Relaxed crystal structures

Ho2CuS (Cmcm), relaxed in r2SCAN:
{"group": "Cmcm", "cell": {"a": 3.843, "b": 22.267, "c": 3.903}, "sites": [["Ho", "4c", 0, 0.0697, 0.25], ["Ho", "4c", 0, 0.3146, 0.25], ["Cu", "4c", 0, 0.4623, 0.25], ["S", "4c", 0, 0.1927, 0.25]]}
